Relaxed structures from a DFT study of SiBr3N(CH3)2 adsorbed on Si-terminated tetragonal WSi2(112)

They can include metastable forms and reference structures, such as a clean host or a free molecule. Learned potentials proposed many of the starting structures, and made any amorphous part.

A slab (Br3C2H6NSi61W24), relaxed in rev-vdW-DF2 with the first 48 atoms held:
97
Lattice="12.8777 0 0 -3.2607 9.6582 0 0 0 27.5" pbc="T T F"
Si 3.079 3.092 6
Si 9.518 3.092 6
Si -0.154 6.311 6
Si 6.285 6.311 6
Si 3.051 9.531 6
Si 9.49 9.531 6
Si 5.51 2.3 6.67
Si 11.949 2.3 6.67
Si 2.276 5.519 6.67
Si 8.715 5.519 6.67
Si -0.957 8.739 6.67
Si 5.482 8.739 6.67
W 1.479 1.485 7.322
W 7.918 1.485 7.322
W 4.685 4.705 7.322
W 11.124 4.705 7.322
W 1.451 7.924 7.322
W 7.89 7.924 7.322
Si 3.887 0.671 7.973
Si 10.326 0.671 7.973
Si 0.654 3.89 7.973
Si 7.093 3.89 7.973
Si 3.86 7.109 7.973
Si 10.299 7.109 7.973
Si 3.085 3.098 8.643
Si 9.524 3.098 8.643
Si -0.148 6.317 8.643
Si 6.29 6.317 8.643
Si 3.057 9.537 8.643
Si 9.496 9.537 8.643
W 5.493 2.283 9.294
W 11.932 2.283 9.294
W 2.26 5.503 9.294
W 8.699 5.503 9.294
W -0.973 8.722 9.294
W 5.465 8.722 9.294
Si 1.462 1.468 9.946
Si 7.901 1.468 9.946
Si 4.668 4.688 9.946
Si 11.107 4.688 9.946
Si 1.435 7.907 9.946
Si 7.874 7.907 9.946
Si 3.893 0.676 10.616
Si 10.332 0.676 10.616
Si 0.66 3.896 10.616
Si 7.099 3.896 10.616
Si 3.866 7.115 10.616
Si 10.304 7.115 10.616
W 3.079 3.089 11.272
W 9.513 3.092 11.267
W -0.158 6.309 11.272
W 6.286 6.311 11.278
W 3.049 9.532 11.273
W 9.491 9.526 11.266
Si 5.505 2.297 11.89
Si 11.946 2.298 11.882
Si 2.264 5.516 11.87
Si 8.712 5.514 11.888
Si -0.963 8.737 11.887
Si 5.477 8.743 11.853
Si 7.888 7.904 12.747
Si 1.463 1.454 12.768
Si 7.902 1.466 12.761
Si 4.67 4.674 12.759
Si 11.107 4.675 12.762
Si 1.431 7.895 12.768
W 3.92 0.701 13.182
W 10.348 0.693 13.179
W 0.681 3.918 13.183
W 7.122 3.921 13.187
W 3.882 7.139 13.163
W 10.324 7.141 13.182
Si 3.087 3.051 13.887
Si 9.526 3.055 13.874
Si -0.152 6.276 13.887
Si 6.287 6.282 13.875
Si 3.063 9.498 13.875
Si 9.498 9.498 13.874
Si 5.669 2.24 14.417
Si 12.1 2.236 14.39
Si 2.462 5.447 14.351
Si 8.887 5.448 14.407
Si 5.627 8.647 14.393
Si -0.78 8.668 14.408
H 9.315 1.157 16.25
H 7.742 9.134 16.243
H 7.612 0.775 16.629
N 5.688 8.759 16.567
H 7.375 7.438 16.667
C 8.656 0.539 16.878
C 7.129 8.485 16.887
Br 5.095 5.565 17.115
Br 2.495 8.17 17.154
Si 4.607 7.674 17.532
H 8.852 0.746 17.941
H 7.335 8.712 17.944
Br 5.02 8.052 19.692

A slab (Br3C2H6NSi61W24), relaxed in rev-vdW-DF2 with the first 48 atoms held:
97
Lattice="12.8777 0 0 -3.2607 9.6582 0 0 0 27.5" pbc="T T F"
Si 3.079 3.092 6
Si 9.518 3.092 6
Si -0.154 6.311 6
Si 6.285 6.311 6
Si 3.051 9.531 6
Si 9.49 9.531 6
Si 5.51 2.3 6.67
Si 11.949 2.3 6.67
Si 2.276 5.519 6.67
Si 8.715 5.519 6.67
Si -0.957 8.739 6.67
Si 5.482 8.739 6.67
W 1.479 1.485 7.322
W 7.918 1.485 7.322
W 4.685 4.705 7.322
W 11.124 4.705 7.322
W 1.451 7.924 7.322
W 7.89 7.924 7.322
Si 3.887 0.671 7.973
Si 10.326 0.671 7.973
Si 0.654 3.89 7.973
Si 7.093 3.89 7.973
Si 3.86 7.109 7.973
Si 10.299 7.109 7.973
Si 3.085 3.098 8.643
Si 9.524 3.098 8.643
Si -0.148 6.317 8.643
Si 6.29 6.317 8.643
Si 3.057 9.537 8.643
Si 9.496 9.537 8.643
W 5.493 2.283 9.294
W 11.932 2.283 9.294
W 2.26 5.503 9.294
W 8.699 5.503 9.294
W -0.973 8.722 9.294
W 5.465 8.722 9.294
Si 1.462 1.468 9.946
Si 7.901 1.468 9.946
Si 4.668 4.688 9.946
Si 11.107 4.688 9.946
Si 1.435 7.907 9.946
Si 7.874 7.907 9.946
Si 3.893 0.676 10.616
Si 10.332 0.676 10.616
Si 0.66 3.896 10.616
Si 7.099 3.896 10.616
Si 3.866 7.115 10.616
Si 10.304 7.115 10.616
W 3.08 3.091 11.276
W 9.515 3.09 11.27
W -0.156 6.311 11.27
W 6.284 6.307 11.265
W 3.047 9.53 11.266
W 9.489 9.529 11.271
Si 5.507 2.294 11.889
Si 11.938 2.296 11.881
Si 2.271 5.523 11.866
Si 8.71 5.517 11.886
Si -0.963 8.737 11.889
Si 5.478 8.736 11.88
Si 4.685 4.685 12.746
Si 1.462 1.455 12.764
Si 7.902 1.457 12.76
Si 11.102 4.674 12.768
Si 1.438 7.905 12.761
Si 7.874 7.894 12.764
W 3.917 0.702 13.185
W 10.352 0.7 13.181
W 0.678 3.921 13.169
W 7.12 3.921 13.18
W 3.884 7.135 13.178
W 10.328 7.142 13.181
Si 3.092 3.06 13.867
Si 9.522 3.058 13.884
Si -0.143 6.282 13.863
Si 6.29 6.279 13.874
Si 3.062 9.491 13.875
Si 9.496 9.494 13.886
Si -0.749 2.229 14.385
Si 5.694 2.22 14.411
Si 2.445 5.419 14.401
Si 8.88 5.458 14.404
Si -0.782 8.671 14.411
Si 5.642 8.671 14.383
H 1.583 3.06 16.392
H -0.023 4.802 16.427
N 2.035 5.08 16.802
H 0.426 6.483 16.844
H 3.283 3.348 16.878
C 2.239 3.631 17.068
C 0.613 5.426 17.073
Br 5.231 5.526 17.155
Br 2.738 8.225 17.287
Si 3.174 6.104 17.701
H 1.976 3.388 18.111
H 0.361 5.226 18.128
Br 2.895 5.748 19.884

A slab (Br3C2H6NSi61W24), relaxed in rev-vdW-DF2 with the first 48 atoms held:
97
Lattice="12.8777 0 0 -3.2607 9.6582 0 0 0 27.5" pbc="T T F"
Si 3.079 3.092 6
Si 9.518 3.092 6
Si -0.154 6.311 6
Si 6.285 6.311 6
Si 3.051 9.531 6
Si 9.49 9.531 6
Si 5.51 2.3 6.67
Si 11.949 2.3 6.67
Si 2.276 5.519 6.67
Si 8.715 5.519 6.67
Si -0.957 8.739 6.67
Si 5.482 8.739 6.67
W 1.479 1.485 7.322
W 7.918 1.485 7.322
W 4.685 4.705 7.322
W 11.124 4.705 7.322
W 1.451 7.924 7.322
W 7.89 7.924 7.322
Si 3.887 0.671 7.973
Si 10.326 0.671 7.973
Si 0.654 3.89 7.973
Si 7.093 3.89 7.973
Si 3.86 7.109 7.973
Si 10.299 7.109 7.973
Si 3.085 3.098 8.643
Si 9.524 3.098 8.643
Si -0.148 6.317 8.643
Si 6.29 6.317 8.643
Si 3.057 9.537 8.643
Si 9.496 9.537 8.643
W 5.493 2.283 9.294
W 11.932 2.283 9.294
W 2.26 5.503 9.294
W 8.699 5.503 9.294
W -0.973 8.722 9.294
W 5.465 8.722 9.294
Si 1.462 1.468 9.946
Si 7.901 1.468 9.946
Si 4.668 4.688 9.946
Si 11.107 4.688 9.946
Si 1.435 7.907 9.946
Si 7.874 7.907 9.946
Si 3.893 0.676 10.616
Si 10.332 0.676 10.616
Si 0.66 3.896 10.616
Si 7.099 3.896 10.616
Si 3.866 7.115 10.616
Si 10.304 7.115 10.616
W 3.077 3.093 11.269
W 9.518 3.087 11.265
W -0.155 6.309 11.27
W 6.281 6.31 11.268
W 3.052 9.531 11.281
W 9.488 9.528 11.269
Si 5.506 2.302 11.86
Si 11.944 2.297 11.885
Si 2.271 5.517 11.89
Si 8.712 5.517 11.883
Si -0.968 8.734 11.882
Si 5.477 8.733 11.882
Si 7.917 1.468 12.75
Si 1.456 1.454 12.772
Si 4.669 4.691 12.759
Si 11.105 4.675 12.765
Si 1.434 7.897 12.764
Si 7.874 7.894 12.761
W 3.908 0.698 13.168
W 10.355 0.701 13.175
W 0.682 3.921 13.182
W 7.117 3.913 13.181
W 3.887 7.14 13.182
W 10.326 7.138 13.185
Si 3.086 3.075 13.851
Si 9.521 3.059 13.875
Si -0.151 6.281 13.882
Si 6.292 6.273 13.88
Si 3.055 9.51 13.886
Si 9.492 9.499 13.883
Si 5.633 2.238 14.409
Si 12.1 2.245 14.405
Si 2.393 5.5 14.42
Si 8.863 5.457 14.391
Si -0.79 8.685 14.39
Si 5.644 8.676 14.387
H 4.83 4.416 16.249
H 3.19 2.758 16.462
H 3.612 1.03 16.588
N 5.266 2.382 16.639
H 6.531 4.105 16.69
C 5.49 3.837 16.914
Br 8.461 1.796 17.021
C 3.849 2.033 16.963
Br 2.613 8.884 17.274
Si 6.389 1.349 17.593
H 5.254 4.069 17.963
H 3.677 2.09 18.05
Br 6.113 1.825 19.754

A slab (Br3C2H6NSi61W24), relaxed in rev-vdW-DF2 with the first 48 atoms held:
97
Lattice="12.8777 0 0 -3.2607 9.6582 0 0 0 27.5" pbc="T T F"
Si 3.079 3.092 6
Si 9.518 3.092 6
Si -0.154 6.311 6
Si 6.285 6.311 6
Si 3.051 9.531 6
Si 9.49 9.531 6
Si 5.51 2.3 6.67
Si 11.949 2.3 6.67
Si 2.276 5.519 6.67
Si 8.715 5.519 6.67
Si -0.957 8.739 6.67
Si 5.482 8.739 6.67
W 1.479 1.485 7.322
W 7.918 1.485 7.322
W 4.685 4.705 7.322
W 11.124 4.705 7.322
W 1.451 7.924 7.322
W 7.89 7.924 7.322
Si 3.887 0.671 7.973
Si 10.326 0.671 7.973
Si 0.654 3.89 7.973
Si 7.093 3.89 7.973
Si 3.86 7.109 7.973
Si 10.299 7.109 7.973
Si 3.085 3.098 8.643
Si 9.524 3.098 8.643
Si -0.148 6.317 8.643
Si 6.29 6.317 8.643
Si 3.057 9.537 8.643
Si 9.496 9.537 8.643
W 5.493 2.283 9.294
W 11.932 2.283 9.294
W 2.26 5.503 9.294
W 8.699 5.503 9.294
W -0.973 8.722 9.294
W 5.465 8.722 9.294
Si 1.462 1.468 9.946
Si 7.901 1.468 9.946
Si 4.668 4.688 9.946
Si 11.107 4.688 9.946
Si 1.435 7.907 9.946
Si 7.874 7.907 9.946
Si 3.893 0.676 10.616
Si 10.332 0.676 10.616
Si 0.66 3.896 10.616
Si 7.099 3.896 10.616
Si 3.866 7.115 10.616
Si 10.304 7.115 10.616
W 3.077 3.092 11.27
W 9.518 3.087 11.265
W -0.155 6.309 11.271
W 6.281 6.311 11.266
W 3.053 9.53 11.276
W 9.488 9.529 11.27
Si 5.504 2.303 11.866
Si 11.943 2.297 11.886
Si 2.27 5.518 11.889
Si 8.711 5.517 11.88
Si -0.967 8.735 11.881
Si 5.479 8.733 11.889
Si 7.918 1.466 12.748
Si 1.458 1.455 12.768
Si 4.671 4.686 12.76
Si 11.107 4.675 12.765
Si 1.434 7.894 12.764
Si 7.875 7.896 12.761
W 3.911 0.701 13.168
W 10.353 0.702 13.18
W 0.683 3.922 13.182
W 7.117 3.916 13.178
W 3.89 7.141 13.185
W 10.325 7.139 13.181
Si 3.09 3.063 13.864
Si 9.523 3.06 13.874
Si -0.148 6.274 13.886
Si 6.295 6.273 13.874
Si 3.064 9.5 13.867
Si 9.495 9.497 13.885
Si 5.673 2.203 14.4
Si 12.113 2.238 14.404
Si 2.45 5.452 14.411
Si 8.873 5.454 14.384
Si -0.776 8.667 14.385
Si 5.663 8.662 14.411
H 3.208 1.542 16.428
H 1.582 9.487 16.399
N 5.259 1.856 16.812
H 3.626 3.23 16.849
H 6.537 0.146 16.886
C 5.488 0.411 17.076
C 3.831 2.176 17.077
Br 8.447 2.353 17.172
Br 5.911 5.013 17.271
Si 6.379 2.902 17.705
H 5.228 0.162 18.119
H 3.578 1.971 18.131
Br 6.099 2.561 19.891

A slab (Br3C2H6NSi61W24), relaxed in rev-vdW-DF2 with the first 48 atoms held:
97
Lattice="12.8777 0 0 -3.2607 9.6582 0 0 0 27.5" pbc="T T F"
Si 3.079 3.092 6
Si 9.518 3.092 6
Si -0.154 6.311 6
Si 6.285 6.311 6
Si 3.051 9.531 6
Si 9.49 9.531 6
Si 5.51 2.3 6.67
Si 11.949 2.3 6.67
Si 2.276 5.519 6.67
Si 8.715 5.519 6.67
Si -0.957 8.739 6.67
Si 5.482 8.739 6.67
W 1.479 1.485 7.322
W 7.918 1.485 7.322
W 4.685 4.705 7.322
W 11.124 4.705 7.322
W 1.451 7.924 7.322
W 7.89 7.924 7.322
Si 3.887 0.671 7.973
Si 10.326 0.671 7.973
Si 0.654 3.89 7.973
Si 7.093 3.89 7.973
Si 3.86 7.109 7.973
Si 10.299 7.109 7.973
Si 3.085 3.098 8.643
Si 9.524 3.098 8.643
Si -0.148 6.317 8.643
Si 6.29 6.317 8.643
Si 3.057 9.537 8.643
Si 9.496 9.537 8.643
W 5.493 2.283 9.294
W 11.932 2.283 9.294
W 2.26 5.503 9.294
W 8.699 5.503 9.294
W -0.973 8.722 9.294
W 5.465 8.722 9.294
Si 1.462 1.468 9.946
Si 7.901 1.468 9.946
Si 4.668 4.688 9.946
Si 11.107 4.688 9.946
Si 1.435 7.907 9.946
Si 7.874 7.907 9.946
Si 3.893 0.676 10.616
Si 10.332 0.676 10.616
Si 0.66 3.896 10.616
Si 7.099 3.896 10.616
Si 3.866 7.115 10.616
Si 10.304 7.115 10.616
W 3.077 3.093 11.268
W 9.518 3.087 11.264
W -0.155 6.309 11.27
W 6.281 6.31 11.268
W 3.052 9.532 11.281
W 9.488 9.528 11.269
Si 5.506 2.302 11.86
Si 11.944 2.297 11.885
Si 2.271 5.517 11.89
Si 8.713 5.517 11.883
Si -0.968 8.734 11.882
Si 5.477 8.733 11.882
Si 7.916 1.468 12.75
Si 1.456 1.454 12.773
Si 4.669 4.691 12.76
Si 11.105 4.675 12.765
Si 1.434 7.898 12.764
Si 7.874 7.894 12.762
W 3.908 0.698 13.168
W 10.355 0.701 13.175
W 0.683 3.921 13.182
W 7.116 3.913 13.181
W 3.887 7.14 13.182
W 10.326 7.137 13.185
Si 3.086 3.075 13.851
Si 9.521 3.06 13.874
Si -0.151 6.282 13.882
Si 6.292 6.274 13.88
Si 3.054 9.512 13.886
Si 9.492 9.499 13.883
Si 5.628 2.242 14.409
Si 12.097 2.247 14.406
Si 2.389 5.505 14.421
Si 8.86 5.459 14.391
Si -0.794 8.688 14.389
Si 5.641 8.678 14.387
H 4.838 4.426 16.244
H 3.191 2.775 16.464
H 3.604 1.044 16.582
N 5.266 2.389 16.63
H 6.539 4.106 16.682
C 5.497 3.843 16.906
Br 8.459 1.791 17.017
C 3.848 2.045 16.958
Br 2.602 8.889 17.272
Si 6.386 1.351 17.588
H 3.681 2.1 18.046
H 5.263 4.074 17.957
Br 6.109 1.832 19.748
